Relaxed point defects in HgW7N28Si14 (P-6)

Each is one defect in a periodic cell, named by the atoms that it adds and removes. Nearby atoms may have rearranged, and its site needn't be the most stable one. Unless it was free, the lattice is the bulk crystal's, which may come from another functional.

Hg in place of one W atom (Hg4N84Si42W20, charge +1, atomic moments summing to 0.9 μB), relaxed in r2SCAN+rVV10:
150
Lattice="0 0 13.0496 11.4785 6.6271 0 0 13.2543 0" pbc="T T T"
W 2.212 1.946 0.004
W 4.374 3.791 -0.001
W 1.653 4.764 0
W 3.828 6.629 0
W 1.099 7.569 0
W 6.006 8.521 -0.001
W 3.305 9.448 0.001
W 10.986 9.535 0.003
W 0.615 10.379 0.004
W 8.217 10.406 -0.001
W 5.49 11.353 0
W 2.782 12.264 0.005
W 10.385 12.33 -0.001
W 7.659 13.254 -0.001
W 4.919 14.194 0
W 9.843 15.164 -0.001
W 9.212 17.988 -0.001
N 9.317 9.124 1.232
N 3.276 13.883 1.244
N 10.389 16.761 1.234
N 0.603 1.772 1.282
N 2.75 3.499 1.262
N 7.61 4.4 1.258
N 0.01 4.465 1.26
N 4.908 5.362 1.26
N 2.193 6.322 1.26
N 9.611 6.268 1.293
N 7.068 7.254 1.256
N 4.381 8.2 1.26
N 1.664 9.124 1.26
N 6.579 10.094 1.252
N 3.866 11.024 1.262
N 1.219 11.842 1.28
N 8.75 11.99 1.252
N 6.02 12.937 1.253
N 10.931 13.903 1.253
N 8.205 14.833 1.251
N 5.46 15.771 1.254
Si 0.554 1.601 2.988
Si 2.731 3.478 3.007
Si 0.007 4.429 3.007
Si 7.64 4.416 3.008
Si 4.915 5.362 2.998
Si 2.188 6.317 2.999
Si 9.81 6.305 2.997
Si 7.101 7.251 3.006
Si 4.377 8.204 2.999
Si 9.302 9.144 2.976
Si 1.649 9.153 3.006
Si 6.569 10.094 2.991
Si 3.837 11.037 3.007
Si 1.111 11.976 2.987
Si 8.75 11.991 2.989
Si 6.015 12.937 2.99
Si 3.278 13.883 2.984
Si 10.934 13.895 2.991
Si 8.2 14.833 2.989
Si 5.46 15.774 2.991
Si 10.387 16.736 2.977
N 1.634 13.57 3.449
N 3.82 2.205 3.479
N 1.098 3.178 3.527
N 6.001 4.095 3.487
N 3.278 5.054 3.487
N 0.547 6.01 3.488
N 8.172 5.987 3.533
N 5.463 6.939 3.484
N 2.738 7.89 3.486
N 10.391 7.88 3.454
N 0 8.849 3.471
N 7.664 8.83 3.471
N 4.934 9.776 3.489
N 2.206 10.717 3.524
N 9.841 10.724 3.47
N 7.11 11.673 3.474
N 4.375 12.623 3.478
N 9.295 13.571 3.473
N 6.56 14.517 3.473
N 8.749 16.413 3.471
N 10.935 18.313 3.453
Hg 3.827 6.63 6.524
Hg 0.003 13.253 6.509
Hg 7.654 13.253 6.524
N 1.099 3.187 9.51
N 8.157 5.985 9.492
N 2.209 10.712 9.518
N 3.818 2.205 9.571
N 5.996 4.095 9.559
N 3.276 5.055 9.562
N 0.546 6.014 9.561
N 5.458 6.94 9.563
N 2.737 7.89 9.563
N 10.387 7.883 9.582
N 7.662 8.83 9.576
N -0.001 8.85 9.578
N 4.933 9.777 9.561
N 9.841 10.726 9.578
N 7.109 11.674 9.575
N 4.373 12.624 9.573
N 1.634 13.571 9.593
N 9.294 13.572 9.575
N 6.558 14.517 9.575
N 8.747 16.413 9.576
N 10.932 18.312 9.586
Si 0.554 1.611 10.025
Si 2.732 3.48 10.044
Si 0.005 4.434 10.042
Si 7.633 4.414 10.038
Si 9.795 6.304 10.01
Si 7.094 7.252 10.039
Si 1.648 9.151 10.046
Si 3.839 11.037 10.045
Si 1.113 11.97 10.028
Si 4.912 5.363 10.051
Si 2.187 6.318 10.052
Si 4.375 8.205 10.052
Si 9.298 9.148 10.073
Si 6.568 10.095 10.059
Si 8.748 11.993 10.06
Si 6.015 12.937 10.06
Si 3.279 13.884 10.071
Si 10.932 13.897 10.059
Si 8.198 14.833 10.06
Si 5.457 15.774 10.058
Si 10.384 16.734 10.073
N 0.611 1.804 11.739
N 9.563 6.261 11.715
N 1.237 11.819 11.745
N 2.749 3.499 11.788
N 7.607 4.399 11.787
N 0.01 4.467 11.79
N 4.907 5.363 11.788
N 2.192 6.322 11.79
N 7.063 7.254 11.789
N 4.379 8.2 11.789
N 1.664 9.123 11.791
N 9.317 9.124 11.815
N 6.579 10.095 11.796
N 3.865 11.024 11.79
N 8.75 11.991 11.797
N 6.019 12.938 11.797
N 3.274 13.883 11.809
N 10.931 13.903 11.796
N 8.204 14.833 11.797
N 5.458 15.77 11.795
N 10.39 16.761 11.815
Hg 11.445 6.624 12.879
W 6.522 5.672 13.048
W 8.676 7.54 13.048
W 7.091 16.08 13.048

Hg in place of one W atom (Hg4N84Si42W20, charge -1, atomic moments summing to 2.6 μB), loosely relaxed in r2SCAN+rVV10:
150
Lattice="0 0 13.0496 11.4785 6.6271 0 0 13.2543 0" pbc="T T T"
N 9.299 9.149 1.238
N 6.016 12.937 1.248
N 3.273 13.882 1.24
N 8.196 14.833 1.25
N 10.383 16.733 1.239
N 0.618 1.781 1.306
N 2.749 3.506 1.262
N 7.61 4.401 1.263
N 0.007 4.462 1.262
N 4.912 5.364 1.257
N 2.192 6.32 1.258
N 9.63 6.27 1.308
N 7.07 7.258 1.262
N 4.377 8.197 1.259
N 1.663 9.124 1.261
N 6.571 10.093 1.251
N 3.862 11.019 1.263
N 1.234 11.831 1.307
N 8.749 11.996 1.25
N 10.934 13.897 1.253
N 5.457 15.774 1.252
Si 0.555 1.603 2.991
Si 2.726 3.478 3.001
Si 0.009 4.428 3.002
Si 7.641 4.421 3.002
Si 4.915 5.363 2.991
Si 2.188 6.316 2.991
Si 9.814 6.306 2.993
Si 7.104 7.248 3.001
Si 4.377 8.202 2.992
Si 9.3 9.147 2.971
Si 1.65 9.155 3
Si 6.567 10.091 2.983
Si 3.831 11.034 3.002
Si 1.112 11.972 2.992
Si 8.75 11.992 2.981
Si 6.011 12.936 2.979
Si 3.273 13.882 2.972
Si 10.935 13.896 2.984
Si 8.198 14.835 2.98
Si 5.456 15.776 2.983
Si 10.386 16.734 2.972
N 3.819 2.205 3.478
N 1.1 3.185 3.549
N 5.998 4.095 3.491
N 3.279 5.055 3.488
N 0.548 6.012 3.491
N 8.171 5.987 3.549
N 5.462 6.938 3.489
N 2.739 7.888 3.488
N 10.387 7.888 3.469
N 0.001 8.845 3.478
N 7.66 8.832 3.477
N 4.933 9.774 3.491
N 2.209 10.709 3.549
N 9.84 10.73 3.476
N 7.109 11.674 3.472
N 4.373 12.622 3.477
N 1.638 13.569 3.469
N 9.294 13.573 3.473
N 6.556 14.516 3.472
N 8.745 16.411 3.477
N 10.933 18.305 3.47
Hg 3.825 6.63 6.522
Hg 0.001 13.253 6.521
Hg 7.653 13.255 6.522
N 1.1 3.186 9.494
N 8.171 5.988 9.494
N 2.21 10.71 9.495
N 3.819 2.206 9.565
N 5.999 4.096 9.553
N 3.279 5.056 9.555
N 0.548 6.013 9.552
N 5.462 6.939 9.554
N 2.739 7.889 9.555
N 10.388 7.889 9.573
N 0.001 8.846 9.566
N 7.66 8.832 9.566
N 4.933 9.775 9.552
N 9.841 10.731 9.566
N 7.109 11.675 9.571
N 4.373 12.623 9.566
N 1.638 13.57 9.573
N 9.294 13.574 9.57
N 6.556 14.516 9.571
N 8.745 16.412 9.566
N 10.934 18.306 9.573
Si 2.726 3.479 10.042
Si 0.009 4.429 10.042
Si 7.641 4.421 10.041
Si 7.104 7.249 10.042
Si 1.65 9.156 10.043
Si 3.831 11.035 10.041
Si 0.555 1.604 10.051
Si 4.916 5.364 10.052
Si 2.188 6.317 10.052
Si 9.814 6.307 10.05
Si 4.377 8.203 10.051
Si 9.3 9.148 10.071
Si 6.567 10.092 10.06
Si 1.112 11.973 10.051
Si 8.75 11.993 10.062
Si 6.011 12.936 10.064
Si 3.273 13.882 10.07
Si 10.935 13.896 10.059
Si 8.198 14.836 10.063
Si 5.456 15.777 10.06
Si 10.386 16.735 10.071
N 0.618 1.781 11.736
N 9.63 6.27 11.735
N 1.234 11.831 11.736
N 2.749 3.506 11.781
N 7.61 4.402 11.781
N 0.007 4.463 11.781
N 4.912 5.364 11.786
N 2.192 6.321 11.785
N 7.07 7.258 11.781
N 4.376 8.197 11.784
N 1.663 9.124 11.782
N 9.298 9.149 11.804
N 6.571 10.093 11.792
N 3.862 11.019 11.781
N 8.749 11.996 11.793
N 6.016 12.937 11.795
N 3.273 13.882 11.803
N 10.934 13.897 11.791
N 8.196 14.833 11.794
N 5.457 15.774 11.791
N 10.383 16.733 11.804
Hg -0.001 0.001 13.046
W 2.207 1.954 13.046
W 4.37 3.793 13.046
W 1.647 4.759 13.046
W 6.538 5.679 13.046
W 3.829 6.626 13.047
W 1.1 7.572 13.046
W 8.688 7.559 13.046
W 6.001 8.517 13.046
W 3.301 9.451 13.046
W 10.953 9.529 13.046
W 0.584 10.369 13.047
W 8.207 10.417 13.046
W 5.481 11.349 13.046
W 2.776 12.258 13.046
W 10.389 12.328 13.046
W 7.656 13.255 13.046
W 4.912 14.197 13.046
W 9.839 15.151 13.046
W 7.089 16.087 13.047
W 9.224 17.978 13.047

Hg in place of one Si atom (Hg4N84Si41W21, charge -2), loosely relaxed in r2SCAN+rVV10:
150
Lattice="0 0 13.0496 11.4785 6.6271 0 0 13.2543 0" pbc="T T T"
W 0.006 0.027 0.02
W 2.159 1.886 0.015
W 1.638 4.726 0.004
W 8.749 7.575 0.007
W 10.951 9.442 0.015
W 0.543 10.415 -0.001
W 2.731 12.306 0.007
N 0.548 1.577 1.202
N 4.93 5.365 1.238
N 2.186 6.313 1.245
N 7.104 7.256 1.248
N 4.372 8.204 1.243
N 1.635 9.139 1.241
N 6.55 10.105 1.238
N 3.828 11.041 1.249
N 8.746 11.993 1.239
N 6.023 12.939 1.232
N 10.925 13.892 1.234
N 8.2 14.831 1.231
N 5.468 15.774 1.241
N 10.381 16.723 1.245
N 7.648 17.659 1.237
N 2.725 3.468 1.266
N 0.006 4.412 1.266
N 9.836 6.314 1.265
N 9.292 9.15 1.262
N 1.094 11.993 1.265
N 3.278 13.88 1.261
Si 2.715 3.473 3.017
Si 0.021 4.412 3.018
Si 4.931 5.37 2.972
Si 2.185 6.3 2.987
Si 9.829 6.339 3.016
Si 7.116 7.261 2.993
Si 4.372 8.204 2.981
Si 1.639 9.137 2.977
Si 9.292 9.127 3.014
Si 6.543 10.101 2.974
Si 3.815 11.049 2.994
Si 1.111 12.007 3.016
Si 8.761 11.978 2.975
Si 6.028 12.93 2.965
Si 3.264 13.859 3.012
Si 10.93 13.9 2.968
Si 8.199 14.831 2.965
Si 5.447 15.77 2.978
Si 10.387 16.744 2.982
Si 7.639 17.66 2.972
N 6.004 4.088 3.467
N 3.317 5.074 3.458
N 0.535 6.045 3.463
N 8.159 5.957 3.467
N 5.469 6.946 3.469
N 2.735 7.88 3.468
N 7.605 8.855 3.467
N 4.909 9.781 3.476
N 2.189 10.679 3.469
N 9.838 10.731 3.484
N 7.118 11.674 3.458
N 4.425 12.604 3.464
N 9.289 13.572 3.455
N 6.564 14.515 3.454
N 3.829 15.455 3.483
N 11.47 15.472 3.468
N 8.743 16.403 3.465
N 10.927 18.304 3.487
N 10.13 7.843 3.642
N 1.811 13.373 3.642
N 1.18 3.402 3.669
Hg 0.56 1.615 4.705
Hg 3.82 6.606 6.485
Hg 7.65 13.249 6.481
Hg 0.071 0.228 6.949
N 1.093 3.154 9.549
N 6.012 4.102 9.549
N -0.001 8.836 9.548
N 8.746 16.41 9.544
N 3.822 2.207 9.555
N 3.278 5.045 9.562
N 0.547 5.992 9.553
N 8.202 5.997 9.554
N 5.468 6.942 9.561
N 2.731 7.888 9.561
N 10.383 7.886 9.557
N 7.653 8.835 9.554
N 4.917 9.781 9.552
N 2.182 10.731 9.555
N 9.84 10.726 9.554
N 7.105 11.674 9.555
N 4.37 12.622 9.551
N 1.638 13.565 9.557
N 9.293 13.568 9.552
N 6.556 14.517 9.553
N 10.934 18.31 9.554
Si 8.198 14.831 10.049
Si 0.548 1.583 10.07
Si 2.731 3.468 10.072
Si 0.001 4.416 10.069
Si 7.651 4.417 10.053
Si 4.918 5.363 10.059
Si 2.185 6.308 10.061
Si 9.833 6.311 10.086
Si 7.107 7.259 10.062
Si 4.372 8.204 10.059
Si 1.638 9.151 10.059
Si 9.289 9.155 10.072
Si 6.558 10.096 10.057
Si 3.825 11.045 10.059
Si 1.096 11.988 10.088
Si 8.747 11.989 10.056
Si 6.011 12.937 10.053
Si 3.283 13.885 10.072
Si 10.934 13.882 10.053
Si 5.463 15.779 10.056
Si 10.384 16.723 10.056
N 0.547 1.575 11.775
N 2.726 3.466 11.794
N 0.004 4.409 11.792
N 4.92 5.361 11.785
N 2.186 6.306 11.787
N 9.842 6.315 11.8
N 7.111 7.258 11.787
N 4.372 8.204 11.786
N 9.297 9.146 11.793
N 1.637 9.153 11.784
N 6.558 10.096 11.783
N 3.822 11.045 11.784
N 1.09 11.997 11.802
N 8.749 11.987 11.781
N 6.01 12.939 11.778
N 3.271 13.882 11.792
N 10.933 13.881 11.778
N 8.2 14.832 11.774
N 5.461 15.778 11.781
N 10.387 16.731 11.78
N 7.655 17.672 11.778
W 4.368 3.78 13.046
W 6.563 5.678 13.038
W 3.826 6.622 13.041
W 1.09 7.57 13.037
W 6.015 8.519 13.042
W 3.275 9.468 13.042
W 8.203 10.411 13.044
W 5.463 11.363 13.036
W 10.387 12.3 13.043
W 7.654 13.252 13.03
W 4.914 14.201 13.042
W 9.841 15.148 13.031
W 7.103 16.092 13.031
W 9.295 17.989 13.046

Hg in place of one Si atom (Hg4N84Si41W21, charge -4), loosely relaxed in r2SCAN+rVV10:
150
Lattice="0 0 13.0496 11.4785 6.6271 0 0 13.2543 0" pbc="T T T"
W 2.181 1.899 0.001
W 1.09 7.566 0.001
W 8.207 10.415 0.001
N 0 4.418 1.168
N 7.652 4.417 1.233
N 4.925 5.363 1.237
N 9.835 6.307 1.237
N 7.105 7.248 1.235
N 4.384 8.206 1.238
N 1.639 9.152 1.245
N 6.56 10.097 1.245
N 3.827 11.045 1.246
N 1.089 11.981 1.238
N 6.006 12.947 1.239
N 3.281 13.886 1.245
N 8.199 14.837 1.237
N 5.475 15.783 1.235
N 10.378 16.731 1.235
N 0.545 1.583 1.252
N 2.726 3.472 1.255
N 2.182 6.307 1.252
N 9.297 9.156 1.255
N 8.752 11.991 1.252
N 10.934 13.878 1.255
Si 0.565 1.644 3.024
Si 2.661 3.456 3.029
Si 7.652 4.417 2.968
Si 4.892 5.357 2.976
Si 2.119 6.293 3.024
Si 9.846 6.338 2.976
Si 7.101 7.254 2.972
Si 4.379 8.208 2.978
Si 1.634 9.127 2.994
Si 9.316 9.22 3.029
Si 6.583 10.104 2.994
Si 3.826 11.045 2.987
Si 8.794 11.941 3.024
Si 1.093 11.984 2.978
Si 6.006 12.942 2.978
Si 10.98 13.83 3.029
Si 3.261 13.902 2.994
Si 8.218 14.811 2.976
Si 5.471 15.775 2.972
Si 10.385 16.73 2.973
N 6.017 4.105 3.46
N 3.283 5.044 3.464
N 8.199 5.989 3.46
N 5.464 6.93 3.46
N 2.77 7.908 3.454
N 10.38 7.887 3.465
N 7.625 8.802 3.464
N 4.928 9.788 3.471
N 2.187 10.719 3.471
N 7.07 11.697 3.455
N 4.363 12.627 3.471
N 1.638 13.527 3.454
N 9.293 13.574 3.464
N 6.57 14.52 3.461
N 3.868 15.455 3.464
N 11.464 15.503 3.465
N 8.74 16.412 3.46
N 10.922 18.31 3.46
N 1.212 3.012 3.645
N 0.61 6.17 3.646
N 9.655 10.697 3.645
Hg 11.472 11.042 5.737
Hg 0.429 1.436 6.471
Hg 2.368 6.278 6.472
Hg 8.686 12.21 6.471
N 1.099 3.15 9.545
N 6.012 4.102 9.544
N 0.549 6.004 9.545
N 8.199 5.996 9.544
N 5.466 6.942 9.55
N 9.83 10.727 9.544
N 8.746 16.41 9.543
N 10.932 18.303 9.55
N 3.281 5.044 9.564
N 2.735 7.894 9.566
N 10.381 7.89 9.564
N 0.002 8.837 9.55
N 7.65 8.837 9.55
N 4.919 9.783 9.552
N 2.187 10.729 9.552
N 7.101 11.675 9.565
N 4.372 12.623 9.552
N 1.643 13.566 9.566
N 9.296 13.573 9.565
N 6.559 14.516 9.55
N 3.826 15.461 9.551
Si 0 4.418 10.023
Si 7.653 4.418 10.049
Si 0.547 1.58 10.06
Si 2.729 3.469 10.066
Si 4.916 5.364 10.057
Si 2.184 6.31 10.06
Si 9.84 6.314 10.056
Si 7.106 7.26 10.054
Si 4.372 8.205 10.059
Si 1.64 9.151 10.063
Si 9.292 9.156 10.066
Si 6.56 10.099 10.063
Si 3.826 11.045 10.059
Si 1.094 11.993 10.059
Si 8.748 11.99 10.06
Si 6.014 12.938 10.059
Si 3.279 13.885 10.063
Si 10.936 13.883 10.066
Si 8.201 14.83 10.057
Si 5.464 15.778 10.055
Si 10.387 16.724 10.054
N 0 4.418 11.74
N 0.548 1.579 11.784
N 2.731 3.468 11.785
N 7.653 4.417 11.771
N 4.921 5.364 11.778
N 2.185 6.312 11.785
N 9.839 6.31 11.778
N 7.109 7.259 11.776
N 4.375 8.206 11.783
N 1.64 9.151 11.786
N 9.292 9.155 11.786
N 6.56 10.099 11.786
N 3.827 11.045 11.783
N 1.093 11.989 11.783
N 8.747 11.99 11.785
N 6.011 12.939 11.782
N 3.28 13.885 11.786
N 10.936 13.884 11.786
N 8.2 14.833 11.778
N 5.464 15.781 11.776
N 10.385 16.723 11.776
W 4.366 3.789 13.043
W 1.608 4.726 13.046
W 6.56 5.679 13.031
W 3.824 6.621 13.043
W 11.475 6.632 13.043
W 8.751 7.577 13.043
W 6.018 8.518 13.038
W 3.28 9.465 13.043
W 10.943 9.498 13.046
W 0.543 10.409 13.038
W 5.468 11.361 13.043
W 2.731 12.308 13.043
W 10.408 12.282 13.046
W 7.658 13.254 13.043
W 4.92 14.206 13.039
W 9.842 15.141 13.042
W 7.107 16.093 13.031
W 9.291 17.988 13.031

Hg in place of one Si atom (Hg4N84Si41W21, charge -1, atomic moments summing to 0.9 μB), loosely relaxed in r2SCAN+rVV10:
150
Lattice="0 0 13.0496 11.4785 6.6271 0 0 13.2543 0" pbc="T T T"
W 0.004 0.016 0.021
W 2.17 1.887 0.016
W 1.641 4.734 0.004
W 8.741 7.572 0.006
W 10.944 9.451 0.017
W 0.549 10.411 -0.001
W 2.735 12.301 0.006
N 0.547 1.577 1.162
N 4.927 5.367 1.236
N 2.187 6.316 1.243
N 7.1 7.255 1.246
N 4.372 8.203 1.244
N 1.638 9.141 1.238
N 6.55 10.101 1.236
N 3.829 11.039 1.246
N 8.75 11.99 1.237
N 6.024 12.935 1.229
N 10.927 13.895 1.232
N 8.2 14.831 1.23
N 5.464 15.774 1.239
N 10.381 16.727 1.242
N 7.644 17.66 1.235
N 2.728 3.474 1.26
N 0.009 4.42 1.26
N 9.829 6.311 1.258
N 9.284 9.149 1.255
N 1.098 11.986 1.258
N 3.285 13.875 1.253
Si 2.714 3.471 3.02
Si 0.02 4.41 3.021
Si 4.93 5.369 2.974
Si 2.184 6.301 2.988
Si 9.833 6.34 3.017
Si 7.115 7.26 2.993
Si 4.372 8.204 2.983
Si 1.639 9.139 2.978
Si 9.295 9.127 3.015
Si 6.545 10.1 2.976
Si 3.816 11.049 2.994
Si 1.11 12.011 3.018
Si 8.759 11.979 2.977
Si 6.026 12.931 2.967
Si 3.262 13.862 3.013
Si 10.929 13.899 2.97
Si 8.199 14.832 2.967
Si 5.449 15.77 2.98
Si 10.386 16.743 2.984
Si 7.64 17.66 2.974
N 6.005 4.09 3.464
N 3.313 5.07 3.455
N 0.535 6.039 3.46
N 8.165 5.96 3.463
N 5.469 6.945 3.466
N 2.734 7.881 3.466
N 7.61 8.854 3.463
N 4.91 9.782 3.473
N 2.187 10.685 3.465
N 9.838 10.73 3.479
N 7.117 11.674 3.454
N 4.421 12.607 3.459
N 9.289 13.571 3.452
N 6.563 14.515 3.452
N 3.828 15.455 3.478
N 11.471 15.472 3.464
N 8.743 16.403 3.463
N 10.927 18.304 3.481
N 1.169 3.374 3.644
N 10.161 7.85 3.613
N 1.79 13.399 3.613
Hg 0.563 1.624 4.763
Hg 3.816 6.602 6.489
Hg 7.649 13.246 6.486
Hg 0.079 0.255 7.004
N 8.746 16.41 9.548
N 3.821 2.206 9.56
N 1.092 3.154 9.554
N 6.011 4.101 9.553
N 3.277 5.044 9.566
N 0.546 5.992 9.557
N 8.202 5.995 9.558
N 5.468 6.941 9.562
N 2.73 7.888 9.562
N 10.384 7.884 9.561
N -0.001 8.837 9.553
N 7.654 8.834 9.557
N 4.918 9.781 9.553
N 2.182 10.731 9.559
N 9.841 10.725 9.559
N 7.106 11.673 9.56
N 4.371 12.622 9.555
N 1.637 13.564 9.561
N 9.293 13.567 9.557
N 6.556 14.517 9.557
N 10.934 18.312 9.557
Si 8.198 14.831 10.048
Si 0.549 1.584 10.071
Si 2.731 3.469 10.069
Si 0.001 4.417 10.067
Si 7.65 4.416 10.052
Si 4.918 5.362 10.057
Si 2.185 6.309 10.059
Si 9.831 6.31 10.085
Si 7.106 7.258 10.06
Si 4.372 8.203 10.055
Si 1.638 9.15 10.057
Si 9.288 9.154 10.07
Si 6.558 10.095 10.055
Si 3.826 11.043 10.057
Si 1.097 11.986 10.086
Si 8.747 11.989 10.055
Si 6.012 12.937 10.052
Si 3.284 13.884 10.069
Si 10.933 13.883 10.053
Si 5.462 15.778 10.055
Si 10.383 16.722 10.054
N 0.546 1.574 11.778
N 2.727 3.469 11.799
N 0.005 4.413 11.797
N 7.651 4.416 11.781
N 4.918 5.362 11.786
N 2.186 6.309 11.788
N 9.839 6.314 11.804
N 7.108 7.257 11.788
N 4.372 8.204 11.784
N 9.294 9.145 11.797
N 1.64 9.154 11.786
N 6.558 10.093 11.784
N 3.823 11.043 11.785
N 1.093 11.993 11.805
N 8.753 11.984 11.785
N 6.012 12.935 11.781
N 3.274 13.879 11.796
N 10.934 13.884 11.782
N 8.2 14.832 11.776
N 5.457 15.777 11.785
N 10.387 16.736 11.783
W 4.369 3.786 13.047
W 6.56 5.678 13.038
W 3.827 6.626 13.04
W 1.092 7.573 13.037
W 6.011 8.518 13.041
W 3.28 9.464 13.042
W 8.196 10.407 13.044
W 5.465 11.357 13.036
W 10.392 12.306 13.044
W 7.658 13.249 13.031
W 4.918 14.194 13.042
W 9.84 15.152 13.032
W 7.101 16.09 13.032
W 9.286 17.989 13.047

Hg in place of one Si atom (Hg4N84Si41W21, charge -3, atomic moments summing to 0.5 μB), loosely relaxed in r2SCAN+rVV10:
150
Lattice="0 0 13.0496 11.4785 6.6271 0 0 13.2543 0" pbc="T T T"
W 2.183 1.897 0.002
W 1.61 4.727 0.003
W 1.091 7.568 0.003
W 10.942 9.497 0.003
W 8.205 10.415 0.002
W 10.406 12.283 0.003
N 0.001 4.418 1.177
N 7.652 4.417 1.237
N 4.923 5.362 1.242
N 9.836 6.309 1.242
N 7.104 7.25 1.238
N 4.383 8.207 1.242
N 1.641 9.152 1.248
N 6.559 10.099 1.248
N 3.826 11.045 1.248
N 1.09 11.982 1.242
N 6.006 12.946 1.242
N 3.28 13.884 1.248
N 8.2 14.835 1.242
N 5.475 15.781 1.238
N 10.379 16.732 1.238
N 0.546 1.583 1.255
N 2.728 3.47 1.257
N 2.183 6.309 1.255
N 9.295 9.156 1.257
N 8.75 11.99 1.255
N 10.935 13.881 1.257
Si 0.563 1.626 3.013
Si 2.683 3.457 3.016
Si 7.652 4.417 2.972
Si 4.897 5.358 2.98
Si 2.136 6.301 3.013
Si 9.844 6.333 2.98
Si 7.099 7.253 2.974
Si 4.379 8.208 2.98
Si 1.636 9.133 2.994
Si 9.305 9.201 3.016
Si 6.576 10.103 2.994
Si 3.826 11.045 2.988
Si 1.093 11.984 2.98
Si 8.779 11.953 3.013
Si 6.005 12.941 2.98
Si 10.969 13.849 3.016
Si 3.266 13.897 2.994
Si 8.215 14.816 2.979
Si 5.473 15.774 2.974
Si 10.385 16.733 2.974
N 6.016 4.104 3.464
N 3.281 5.045 3.471
N 8.199 5.99 3.464
N 5.463 6.931 3.467
N 2.765 7.906 3.464
N 10.381 7.889 3.472
N 7.626 8.805 3.465
N 4.925 9.787 3.475
N 2.187 10.721 3.476
N 7.074 11.695 3.464
N 4.365 12.625 3.476
N 1.638 13.532 3.464
N 9.294 13.572 3.472
N 6.569 14.518 3.467
N 3.866 15.455 3.466
N 11.465 15.501 3.466
N 8.741 16.412 3.464
N 10.924 18.311 3.467
N 1.216 3.013 3.627
N 0.608 6.174 3.628
N 9.654 10.694 3.627
Hg 0 4.418 5.133
Hg 0.304 1.815 6.555
Hg 2.105 5.989 6.551
Hg 9.076 12.103 6.551
N 6.012 4.102 9.549
N 8.199 5.996 9.549
N 8.746 16.41 9.549
N 3.825 2.207 9.553
N 1.098 3.153 9.551
N 3.281 5.045 9.569
N 0.546 6.001 9.551
N 5.466 6.942 9.552
N 2.734 7.891 9.561
N 10.381 7.89 9.569
N 0.001 8.836 9.553
N 7.651 8.837 9.553
N 4.919 9.783 9.554
N 2.187 10.729 9.554
N 9.834 10.726 9.551
N 7.104 11.676 9.56
N 4.372 12.623 9.554
N 1.641 13.568 9.561
N 9.295 13.573 9.569
N 6.559 14.516 9.552
N 10.932 18.304 9.552
Si 0 4.418 10.041
Si 0.547 1.579 10.067
Si 2.732 3.469 10.071
Si 7.652 4.418 10.052
Si 4.918 5.364 10.061
Si 2.185 6.311 10.067
Si 9.839 6.312 10.061
Si 7.106 7.26 10.056
Si 4.372 8.205 10.06
Si 1.64 9.151 10.062
Si 9.291 9.154 10.071
Si 6.56 10.099 10.062
Si 3.826 11.045 10.06
Si 1.093 11.993 10.06
Si 8.747 11.991 10.066
Si 6.013 12.938 10.06
Si 3.279 13.885 10.062
Si 10.935 13.885 10.071
Si 8.2 14.831 10.06
Si 5.464 15.778 10.056
Si 10.387 16.725 10.056
N 0.548 1.58 11.79
N 2.73 3.468 11.791
N 0.001 4.418 11.753
N 7.652 4.418 11.777
N 4.92 5.364 11.784
N 2.184 6.312 11.79
N 9.839 6.311 11.783
N 7.108 7.26 11.78
N 4.374 8.205 11.785
N 1.641 9.15 11.787
N 9.292 9.156 11.791
N 6.56 10.1 11.787
N 3.826 11.045 11.786
N 1.093 11.99 11.785
N 8.748 11.99 11.79
N 6.012 12.939 11.785
N 3.279 13.885 11.787
N 10.936 13.883 11.791
N 8.199 14.833 11.783
N 5.465 15.779 11.78
N 10.386 16.724 11.78
W 4.368 3.787 13.044
W 6.559 5.68 13.036
W 3.825 6.623 13.045
W 11.477 6.63 13.045
W 8.749 7.577 13.044
W 6.017 8.52 13.041
W 3.28 9.465 13.044
W 0.545 10.409 13.041
W 5.467 11.362 13.044
W 2.731 12.307 13.045
W 7.656 13.254 13.045
W 4.917 14.204 13.041
W 9.841 15.143 13.044
W 7.106 16.093 13.035
W 9.292 17.988 13.035
